Relaxed structures: Ca2Cu3O5

In Ca2Cu3O5, one Ca atom in 8 was replaced by Y, Ag or Ba. All runs used one cell of 40 atoms, in which the atoms and the lattice relaxed.

Ca2Cu3O5 (Cmmm), relaxed in r2SCAN+D3(BJ):
{"group": "Cmmm", "cell": {"a": 3.837, "b": 19.03, "c": 3.159}, "sites": [["Ca", "4i", 0, 0.0999, 0], ["Cu", "2c", 0, 0.5, 0.5], ["Cu", "4j", 0, 0.3002, 0.5], ["O", "2d", 0, 0, 0.5], ["O", "4j", 0, 0.1998, 0.5], ["O", "4j", 0, 0.3987, 0.5]]}

Ca2Cu3O5 (Cmmm), relaxed in HSE06:
{"group": "Cmmm", "cell": {"a": 3.851, "b": 19.174, "c": 3.214}, "sites": [["Ca", "4i", 0, 0.0995, 0], ["Cu", "2c", 0, 0.5, 0.5], ["Cu", "4j", 0, 0.2999, 0.5], ["O", "2d", 0, 0, 0.5], ["O", "4j", 0, 0.2, 0.5], ["O", "4j", 0, 0.3972, 0.5]]}

Ca2Cu3O5 (Cmmm), relaxed in HSEsol:
{"group": "Cmmm", "cell": {"a": 3.811, "b": 18.971, "c": 3.164}, "sites": [["Ca", "4i", 0, 0.0995, 0], ["Cu", "2c", 0, 0.5, 0.5], ["Cu", "4j", 0, 0.2999, 0.5], ["O", "2d", 0, 0, 0.5], ["O", "4j", 0, 0.1999, 0.5], ["O", "4j", 0, 0.3975, 0.5]]}

Y substituting for Ca in Ca2Cu3O5 (Cmmm), 1 in 8, relaxed in r2SCAN:
{"group": "C2", "cell": {"a": 7.439, "b": 19.121, "c": 7.439, "beta": 117.43}, "sites": [["Ca", "2a", 0, 0.1012, 0], ["Ca", "2a", 0, 0.8998, 0], ["Ca", "2b", 0, 0.6017, 0.5], ["Ca", "4c", 0.2474, 0.8994, 0.7528], ["Ca", "4c", 0.2497, 0.6008, 0.2495], ["Cu", "4c", 0.1229, 0.2003, 0.3774], ["Cu", "4c", 0.1247, 0.7003, 0.875], ["Cu", "4c", 0.1249, 0.0006, 0.3738], ["Cu", "4c", 0.1259, 0.7994, 0.3735], ["Cu", "4c", 0.1263, 0.5006, 0.875], ["Cu", "4c", 0.1264, 0.2992, 0.8741], ["O", "4c", 0.1192, 0.4972, 0.3807], ["O", "4c", 0.1199, 0.3022, 0.3802], ["O", "4c", 0.1221, 0.3982, 0.8639], ["O", "4c", 0.124, 0.6016, 0.8747], ["O", "4c", 0.1251, 0.6994, 0.3745], ["O", "4c", 0.1253, 0.199, 0.8751], ["O", "4c", 0.1254, 0.1016, 0.3759], ["O", "4c", 0.1264, 0.8016, 0.8736], ["O", "4c", 0.127, 0.9987, 0.8731], ["O", "4c", 0.1361, 0.8983, 0.3779], ["Y", "2b", 0, 0.4005, 0.5]]}

Y substituting for Ca in Ca2Cu3O5 (Cmmm), 1 in 8, relaxed in PBEsol:
{"group": "C2", "cell": {"a": 7.408, "b": 19.033, "c": 7.408, "beta": 117.4}, "sites": [["Ca", "2a", 0, 0.1012, 0], ["Ca", "2a", 0, 0.8999, 0], ["Ca", "2b", 0, 0.6017, 0.5], ["Ca", "4c", 0.2476, 0.8995, 0.7527], ["Ca", "4c", 0.2497, 0.6006, 0.2495], ["Cu", "4c", 0.1224, 0.2004, 0.3779], ["Cu", "4c", 0.1244, 0.7004, 0.8754], ["Cu", "4c", 0.1252, 0.0006, 0.3736], ["Cu", "4c", 0.1262, 0.7994, 0.3732], ["Cu", "4c", 0.1266, 0.5005, 0.8747], ["Cu", "4c", 0.1267, 0.2992, 0.8738], ["O", "4c", 0.1193, 0.497, 0.3806], ["O", "4c", 0.1198, 0.3025, 0.3802], ["O", "4c", 0.1216, 0.3983, 0.8634], ["O", "4c", 0.1238, 0.6016, 0.8745], ["O", "4c", 0.1252, 0.6992, 0.3745], ["O", "4c", 0.1253, 0.1987, 0.875], ["O", "4c", 0.1257, 0.1015, 0.3761], ["O", "4c", 0.1263, 0.8019, 0.8737], ["O", "4c", 0.1269, 0.9986, 0.8732], ["O", "4c", 0.1366, 0.8984, 0.3784], ["Y", "2b", 0, 0.4006, 0.5]]}

Y substituting for Ca in Ca2Cu3O5 (Cmmm), 1 in 8, relaxed in r2SCAN+D3(BJ):
{"group": "C2", "cell": {"a": 7.378, "b": 19.073, "c": 7.377, "beta": 117.1}, "sites": [["Ca", "2a", 0, 0.101, 0], ["Ca", "2a", 0, 0.8999, 0], ["Ca", "2b", 0, 0.6016, 0.5], ["Ca", "4c", 0.2473, 0.8996, 0.7531], ["Ca", "4c", 0.2498, 0.6007, 0.2496], ["Cu", "4c", 0.123, 0.2004, 0.3773], ["Cu", "4c", 0.1247, 0.7003, 0.875], ["Cu", "4c", 0.1247, 0.0006, 0.374], ["Cu", "4c", 0.1255, 0.7994, 0.3738], ["Cu", "4c", 0.1261, 0.5006, 0.8752], ["Cu", "4c", 0.1262, 0.2991, 0.8745], ["O", "4c", 0.1197, 0.4972, 0.3802], ["O", "4c", 0.1202, 0.3024, 0.3798], ["O", "4c", 0.1223, 0.3982, 0.8648], ["O", "4c", 0.1237, 0.6017, 0.8744], ["O", "4c", 0.125, 0.6994, 0.3746], ["O", "4c", 0.1252, 0.1988, 0.8751], ["O", "4c", 0.1258, 0.1016, 0.3762], ["O", "4c", 0.1263, 0.8016, 0.8737], ["O", "4c", 0.1267, 0.9989, 0.8733], ["O", "4c", 0.1352, 0.8983, 0.3777], ["Y", "2b", 0, 0.4004, 0.5]]}

Y substituting for Ca in Ca2Cu3O5 (Cmmm), 1 in 8, relaxed in HSE06:
{"group": "C2", "cell": {"a": 7.472, "b": 19.221, "c": 7.471, "beta": 117.72}, "sites": [["Ca", "2a", 0, 0.101, 0], ["Ca", "2a", 0, 0.9003, 0], ["Ca", "2b", 0, 0.6012, 0.5], ["Ca", "4c", 0.2476, 0.9, 0.7529], ["Ca", "4c", 0.25, 0.6006, 0.2492], ["Cu", "4c", 0.1229, 0.2008, 0.3778], ["Cu", "4c", 0.1245, 0.7008, 0.8748], ["Cu", "4c", 0.1255, 0.0006, 0.3735], ["Cu", "4c", 0.1263, 0.2987, 0.8736], ["Cu", "4c", 0.1264, 0.7991, 0.3736], ["Cu", "4c", 0.1266, 0.5005, 0.8744], ["O", "4c", 0.1179, 0.4963, 0.382], ["O", "4c", 0.1192, 0.3022, 0.3811], ["O", "4c", 0.1228, 0.3963, 0.8636], ["O", "4c", 0.1235, 0.6034, 0.8741], ["O", "4c", 0.1247, 0.6996, 0.3741], ["O", "4c", 0.1257, 0.199, 0.8755], ["O", "4c", 0.1261, 0.1032, 0.3764], ["O", "4c", 0.1265, 0.8016, 0.8733], ["O", "4c", 0.1276, 0.9989, 0.8723], ["O", "4c", 0.1364, 0.8965, 0.3772], ["Y", "2b", 0, 0.4011, 0.5]]}

Y substituting for Ca in Ca2Cu3O5 (Cmmm), 1 in 8, relaxed in HSEsol:
{"group": "C2", "cell": {"a": 7.367, "b": 19.03, "c": 7.366, "beta": 117.48}, "sites": [["Ca", "2a", 0, 0.1007, 0], ["Ca", "2a", 0, 0.9005, 0], ["Ca", "2b", 0, 0.6011, 0.5], ["Ca", "4c", 0.2475, 0.9001, 0.7531], ["Ca", "4c", 0.2499, 0.6003, 0.2494], ["Cu", "4c", 0.1231, 0.2008, 0.3774], ["Cu", "4c", 0.1248, 0.7007, 0.8748], ["Cu", "4c", 0.1253, 0.0007, 0.3736], ["Cu", "4c", 0.1264, 0.7991, 0.3734], ["Cu", "4c", 0.1265, 0.5006, 0.8746], ["Cu", "4c", 0.1266, 0.2987, 0.8735], ["O", "4c", 0.1188, 0.4967, 0.3811], ["O", "4c", 0.1196, 0.3022, 0.3805], ["O", "4c", 0.1225, 0.3965, 0.8641], ["O", "4c", 0.1235, 0.6033, 0.8741], ["O", "4c", 0.1247, 0.6995, 0.3742], ["O", "4c", 0.1257, 0.1989, 0.8754], ["O", "4c", 0.1261, 0.1031, 0.3764], ["O", "4c", 0.1264, 0.8015, 0.8736], ["O", "4c", 0.1271, 0.9989, 0.8729], ["O", "4c", 0.136, 0.8967, 0.3775], ["Y", "2b", 0, 0.4012, 0.5]]}

Ag substituting for Ca in Ca2Cu3O5 (Cmmm), 1 in 8, relaxed in r2SCAN:
{"group": "C2", "cell": {"a": 7.499, "b": 19.047, "c": 7.499, "beta": 118.48}, "sites": [["Ag", "2b", 0, 0.4009, 0.5], ["Ca", "2a", 0, 0.0991, 0], ["Ca", "2a", 0, 0.9008, 0], ["Ca", "2b", 0, 0.598, 0.5], ["Ca", "4c", 0.2445, 0.3999, 0.2555], ["Ca", "4c", 0.2484, 0.0999, 0.7508], ["Cu", "4c", 0.1253, 0.4993, 0.8732], ["Cu", "4c", 0.1254, 0.6992, 0.8746], ["Cu", "4c", 0.1266, 0.3016, 0.8717], ["Cu", "4c", 0.1269, 0.9991, 0.3747], ["Cu", "4c", 0.1281, 0.8013, 0.3734], ["Cu", "4c", 0.1289, 0.1987, 0.3713], ["O", "4c", 0.1058, 0.8991, 0.3693], ["O", "4c", 0.1215, 0.002, 0.8785], ["O", "4c", 0.1219, 0.7982, 0.8783], ["O", "4c", 0.125, 0.201, 0.874], ["O", "4c", 0.1257, 0.6007, 0.8737], ["O", "4c", 0.1258, 0.7007, 0.375], ["O", "4c", 0.126, 0.1005, 0.3748], ["O", "4c", 0.1307, 0.3993, 0.8942], ["O", "4c", 0.1318, 0.2976, 0.3682], ["O", "4c", 0.1335, 0.5028, 0.3664]]}

Ag substituting for Ca in Ca2Cu3O5 (Cmmm), 1 in 8, relaxed in PBEsol:
{"group": "C2", "cell": {"a": 7.466, "b": 18.968, "c": 7.465, "beta": 118.38}, "sites": [["Ag", "2b", 0, 0.402, 0.5], ["Ca", "2a", 0, 0.0991, 0], ["Ca", "2a", 0, 0.9013, 0], ["Ca", "2b", 0, 0.5979, 0.5], ["Ca", "4c", 0.244, 0.3996, 0.256], ["Ca", "4c", 0.2485, 0.0996, 0.7509], ["Cu", "4c", 0.1266, 0.699, 0.8732], ["Cu", "4c", 0.1268, 0.4991, 0.8713], ["Cu", "4c", 0.1288, 0.9989, 0.3732], ["Cu", "4c", 0.1294, 0.3017, 0.8685], ["Cu", "4c", 0.1298, 0.1986, 0.3705], ["Cu", "4c", 0.1313, 0.8015, 0.3707], ["O", "4c", 0.1032, 0.8992, 0.3673], ["O", "4c", 0.1214, 0.0025, 0.8786], ["O", "4c", 0.1225, 0.7982, 0.8778], ["O", "4c", 0.1247, 0.6004, 0.8727], ["O", "4c", 0.1256, 0.2009, 0.8734], ["O", "4c", 0.1267, 0.7008, 0.3742], ["O", "4c", 0.1272, 0.1002, 0.3756], ["O", "4c", 0.1304, 0.298, 0.3695], ["O", "4c", 0.1327, 0.3993, 0.8966], ["O", "4c", 0.1329, 0.5023, 0.367]]}

Ag substituting for Ca in Ca2Cu3O5 (Cmmm), 1 in 8, relaxed in r2SCAN+D3(BJ):
{"group": "C2", "cell": {"a": 7.434, "b": 18.994, "c": 7.434, "beta": 118.06}, "sites": [["Ag", "2b", 0, 0.4009, 0.5], ["Ca", "2a", 0, 0.0991, 0], ["Ca", "2a", 0, 0.9008, 0], ["Ca", "2b", 0, 0.5979, 0.5], ["Ca", "4c", 0.2445, 0.4, 0.2556], ["Ca", "4c", 0.2485, 0.0999, 0.7508], ["Cu", "4c", 0.1254, 0.4993, 0.873], ["Cu", "4c", 0.1256, 0.6993, 0.8743], ["Cu", "4c", 0.1267, 0.3015, 0.8715], ["Cu", "4c", 0.1271, 0.9991, 0.3746], ["Cu", "4c", 0.1283, 0.8012, 0.3733], ["Cu", "4c", 0.129, 0.1987, 0.3712], ["O", "4c", 0.1065, 0.8991, 0.3694], ["O", "4c", 0.1219, 0.0018, 0.8781], ["O", "4c", 0.1222, 0.7984, 0.878], ["O", "4c", 0.1249, 0.2009, 0.8741], ["O", "4c", 0.1258, 0.1004, 0.3746], ["O", "4c", 0.1258, 0.7005, 0.375], ["O", "4c", 0.1258, 0.6007, 0.874], ["O", "4c", 0.1306, 0.3993, 0.8935], ["O", "4c", 0.1314, 0.2977, 0.3685], ["O", "4c", 0.133, 0.5028, 0.3668]]}

Ag substituting for Ca in Ca2Cu3O5 (Cmmm), 1 in 8, relaxed in HSE06:
{"group": "C2", "cell": {"a": 7.551, "b": 19.065, "c": 7.55, "beta": 118.77}, "sites": [["Ag", "2b", 0, 0.4022, 0.5], ["Ca", "2a", 0, 0.0986, 0], ["Ca", "2a", 0, 0.9006, 0], ["Ca", "2b", 0, 0.5977, 0.5], ["Ca", "4c", 0.2446, 0.4002, 0.2556], ["Ca", "4c", 0.2483, 0.0996, 0.7505], ["Cu", "4c", 0.1245, 0.4994, 0.8748], ["Cu", "4c", 0.1246, 0.6994, 0.8756], ["Cu", "4c", 0.1249, 0.3013, 0.8741], ["Cu", "4c", 0.1253, 0.9992, 0.3755], ["Cu", "4c", 0.1256, 0.8009, 0.3751], ["Cu", "4c", 0.128, 0.1989, 0.372], ["O", "4c", 0.1058, 0.8985, 0.3698], ["O", "4c", 0.121, 0.0019, 0.8791], ["O", "4c", 0.1216, 0.798, 0.8787], ["O", "4c", 0.1243, 0.201, 0.874], ["O", "4c", 0.1256, 0.7006, 0.3758], ["O", "4c", 0.1257, 0.6013, 0.8737], ["O", "4c", 0.1259, 0.1011, 0.375], ["O", "4c", 0.1301, 0.3987, 0.8942], ["O", "4c", 0.1326, 0.2976, 0.3674], ["O", "4c", 0.1346, 0.5029, 0.3651]]}

Ag substituting for Ca in Ca2Cu3O5 (Cmmm), 1 in 8, relaxed in HSEsol:
{"group": "C2", "cell": {"a": 7.444, "b": 18.884, "c": 7.443, "beta": 118.46}, "sites": [["Ag", "2b", 0, 0.4025, 0.5], ["Ca", "2a", 0, 0.0988, 0], ["Ca", "2a", 0, 0.9006, 0], ["Ca", "2b", 0, 0.5976, 0.5], ["Ca", "4c", 0.2444, 0.4002, 0.2558], ["Ca", "4c", 0.2485, 0.0996, 0.7506], ["Cu", "4c", 0.1246, 0.4994, 0.8748], ["Cu", "4c", 0.1246, 0.6993, 0.8754], ["Cu", "4c", 0.1251, 0.3013, 0.874], ["Cu", "4c", 0.1253, 0.9992, 0.3755], ["Cu", "4c", 0.1258, 0.801, 0.3749], ["Cu", "4c", 0.128, 0.1989, 0.3722], ["O", "4c", 0.1065, 0.8986, 0.3695], ["O", "4c", 0.1216, 0.002, 0.8785], ["O", "4c", 0.122, 0.7982, 0.8785], ["O", "4c", 0.1241, 0.2009, 0.8741], ["O", "4c", 0.1252, 0.6011, 0.8733], ["O", "4c", 0.1258, 0.7006, 0.3759], ["O", "4c", 0.1263, 0.101, 0.3754], ["O", "4c", 0.1304, 0.3988, 0.8935], ["O", "4c", 0.1316, 0.2976, 0.3681], ["O", "4c", 0.1339, 0.5026, 0.3658]]}

Ba substituting for Ca in Ca2Cu3O5 (Cmmm), 1 in 8, relaxed in r2SCAN:
{"group": "C2", "cell": {"a": 7.614, "b": 19.161, "c": 7.613, "beta": 118.97}, "sites": [["Ba", "2b", 0, 0.3967, 0.5], ["Ca", "2a", 0, 0.0984, 0], ["Ca", "2a", 0, 0.8988, 0], ["Ca", "2b", 0, 0.6004, 0.5], ["Ca", "4c", 0.2466, 0.902, 0.7534], ["Ca", "4c", 0.2481, 0.1019, 0.7494], ["Cu", "4c", 0.1124, 0.7997, 0.3829], ["Cu", "4c", 0.1172, 0.2999, 0.8875], ["Cu", "4c", 0.1186, 0.0006, 0.379], ["Cu", "4c", 0.1208, 0.5008, 0.8816], ["Cu", "4c", 0.1246, 0.6991, 0.8758], ["Cu", "4c", 0.1308, 0.1986, 0.3687], ["O", "4c", 0.1046, 0.8987, 0.3698], ["O", "4c", 0.1213, 0.7982, 0.8788], ["O", "4c", 0.1225, 0.6996, 0.378], ["O", "4c", 0.1225, 0.002, 0.8774], ["O", "4c", 0.1225, 0.1999, 0.877], ["O", "4c", 0.1248, 0.1014, 0.3758], ["O", "4c", 0.1253, 0.6016, 0.874], ["O", "4c", 0.1301, 0.3988, 0.8954], ["O", "4c", 0.1358, 0.5031, 0.3643], ["O", "4c", 0.1427, 0.297, 0.3572]]}

Ba substituting for Ca in Ca2Cu3O5 (Cmmm), 1 in 8, relaxed in PBEsol:
{"group": "C2", "cell": {"a": 7.575, "b": 19.083, "c": 7.574, "beta": 118.91}, "sites": [["Ba", "2b", 0, 0.3966, 0.5], ["Ca", "2a", 0, 0.0981, 0], ["Ca", "2a", 0, 0.8988, 0], ["Ca", "2b", 0, 0.6002, 0.5], ["Ca", "4c", 0.2465, 0.9024, 0.7535], ["Ca", "4c", 0.2482, 0.1018, 0.7494], ["Cu", "4c", 0.1115, 0.7998, 0.3841], ["Cu", "4c", 0.116, 0.3001, 0.8884], ["Cu", "4c", 0.1186, 0.0005, 0.3794], ["Cu", "4c", 0.1204, 0.5007, 0.8816], ["Cu", "4c", 0.1245, 0.699, 0.876], ["Cu", "4c", 0.1309, 0.1985, 0.3685], ["O", "4c", 0.104, 0.8988, 0.3685], ["O", "4c", 0.1209, 0.7983, 0.8792], ["O", "4c", 0.1223, 0.1998, 0.8772], ["O", "4c", 0.1223, 0.6995, 0.3783], ["O", "4c", 0.1227, 0.0021, 0.8771], ["O", "4c", 0.1248, 0.1012, 0.376], ["O", "4c", 0.1253, 0.6014, 0.8739], ["O", "4c", 0.1315, 0.399, 0.896], ["O", "4c", 0.1353, 0.5032, 0.3648], ["O", "4c", 0.1424, 0.2971, 0.3574]]}

Ba substituting for Ca in Ca2Cu3O5 (Cmmm), 1 in 8, relaxed in r2SCAN+D3(BJ):
{"group": "C2", "cell": {"a": 7.549, "b": 19.105, "c": 7.548, "beta": 118.61}, "sites": [["Ba", "2b", 0, 0.3966, 0.5], ["Ca", "2a", 0, 0.0984, 0], ["Ca", "2a", 0, 0.899, 0], ["Ca", "2b", 0, 0.6, 0.5], ["Ca", "4c", 0.2468, 0.9021, 0.7532], ["Ca", "4c", 0.2483, 0.102, 0.7497], ["Cu", "4c", 0.1125, 0.7996, 0.3829], ["Cu", "4c", 0.1172, 0.2999, 0.8874], ["Cu", "4c", 0.1187, 0.0006, 0.3789], ["Cu", "4c", 0.1209, 0.5008, 0.8815], ["Cu", "4c", 0.1245, 0.6992, 0.876], ["Cu", "4c", 0.1308, 0.1986, 0.3686], ["O", "4c", 0.1048, 0.8987, 0.3701], ["O", "4c", 0.121, 0.7984, 0.879], ["O", "4c", 0.1226, 0.1998, 0.877], ["O", "4c", 0.1227, 0.0018, 0.8773], ["O", "4c", 0.1228, 0.6994, 0.3777], ["O", "4c", 0.1244, 0.1014, 0.3753], ["O", "4c", 0.1257, 0.6016, 0.8747], ["O", "4c", 0.1299, 0.3989, 0.8953], ["O", "4c", 0.1352, 0.5034, 0.3647], ["O", "4c", 0.1431, 0.2969, 0.3568]]}

Ba substituting for Ca in Ca2Cu3O5 (Cmmm), 1 in 8, relaxed in HSE06:
{"group": "C2", "cell": {"a": 7.636, "b": 19.303, "c": 7.635, "beta": 119.25}, "sites": [["Ba", "2b", 0, 0.3986, 0.5], ["Ca", "2a", 0, 0.0978, 0], ["Ca", "2a", 0, 0.8999, 0], ["Ca", "2b", 0, 0.6008, 0.5], ["Ca", "4c", 0.2465, 0.9019, 0.7536], ["Ca", "4c", 0.2484, 0.101, 0.7495], ["Cu", "4c", 0.115, 0.7992, 0.3805], ["Cu", "4c", 0.119, 0.0007, 0.3786], ["Cu", "4c", 0.1198, 0.2994, 0.8848], ["Cu", "4c", 0.1213, 0.5008, 0.8812], ["Cu", "4c", 0.1249, 0.6996, 0.8757], ["Cu", "4c", 0.1297, 0.1993, 0.3695], ["O", "4c", 0.1058, 0.8966, 0.3701], ["O", "4c", 0.1216, 0.7979, 0.8786], ["O", "4c", 0.1219, 0.0015, 0.8779], ["O", "4c", 0.1231, 0.6997, 0.3778], ["O", "4c", 0.1231, 0.2001, 0.876], ["O", "4c", 0.1248, 0.1034, 0.3753], ["O", "4c", 0.1254, 0.6034, 0.8743], ["O", "4c", 0.1297, 0.3967, 0.8942], ["O", "4c", 0.1363, 0.5031, 0.3639], ["O", "4c", 0.1398, 0.2972, 0.3598]]}

Ba substituting for Ca in Ca2Cu3O5 (Cmmm), 1 in 8, relaxed in HSEsol:
{"group": "C2", "cell": {"a": 7.534, "b": 19.071, "c": 7.533, "beta": 118.97}, "sites": [["Ba", "2b", 0, 0.3981, 0.5], ["Ca", "2a", 0, 0.0978, 0], ["Ca", "2a", 0, 0.8996, 0], ["Ca", "2b", 0, 0.6001, 0.5], ["Ca", "4c", 0.2467, 0.9021, 0.7532], ["Ca", "4c", 0.2483, 0.1013, 0.7498], ["Cu", "4c", 0.1143, 0.7993, 0.3813], ["Cu", "4c", 0.1189, 0.2996, 0.8856], ["Cu", "4c", 0.1189, 0.0006, 0.3788], ["Cu", "4c", 0.1211, 0.5008, 0.8813], ["Cu", "4c", 0.1252, 0.6995, 0.8754], ["Cu", "4c", 0.1304, 0.199, 0.369], ["O", "4c", 0.1058, 0.8972, 0.3706], ["O", "4c", 0.1218, 0.7982, 0.8783], ["O", "4c", 0.1224, 0.0013, 0.8774], ["O", "4c", 0.1227, 0.2, 0.8765], ["O", "4c", 0.1228, 0.6995, 0.378], ["O", "4c", 0.1239, 0.1028, 0.3747], ["O", "4c", 0.1262, 0.6029, 0.8753], ["O", "4c", 0.1294, 0.3974, 0.8944], ["O", "4c", 0.1354, 0.5035, 0.3646], ["O", "4c", 0.1409, 0.2971, 0.359]]}
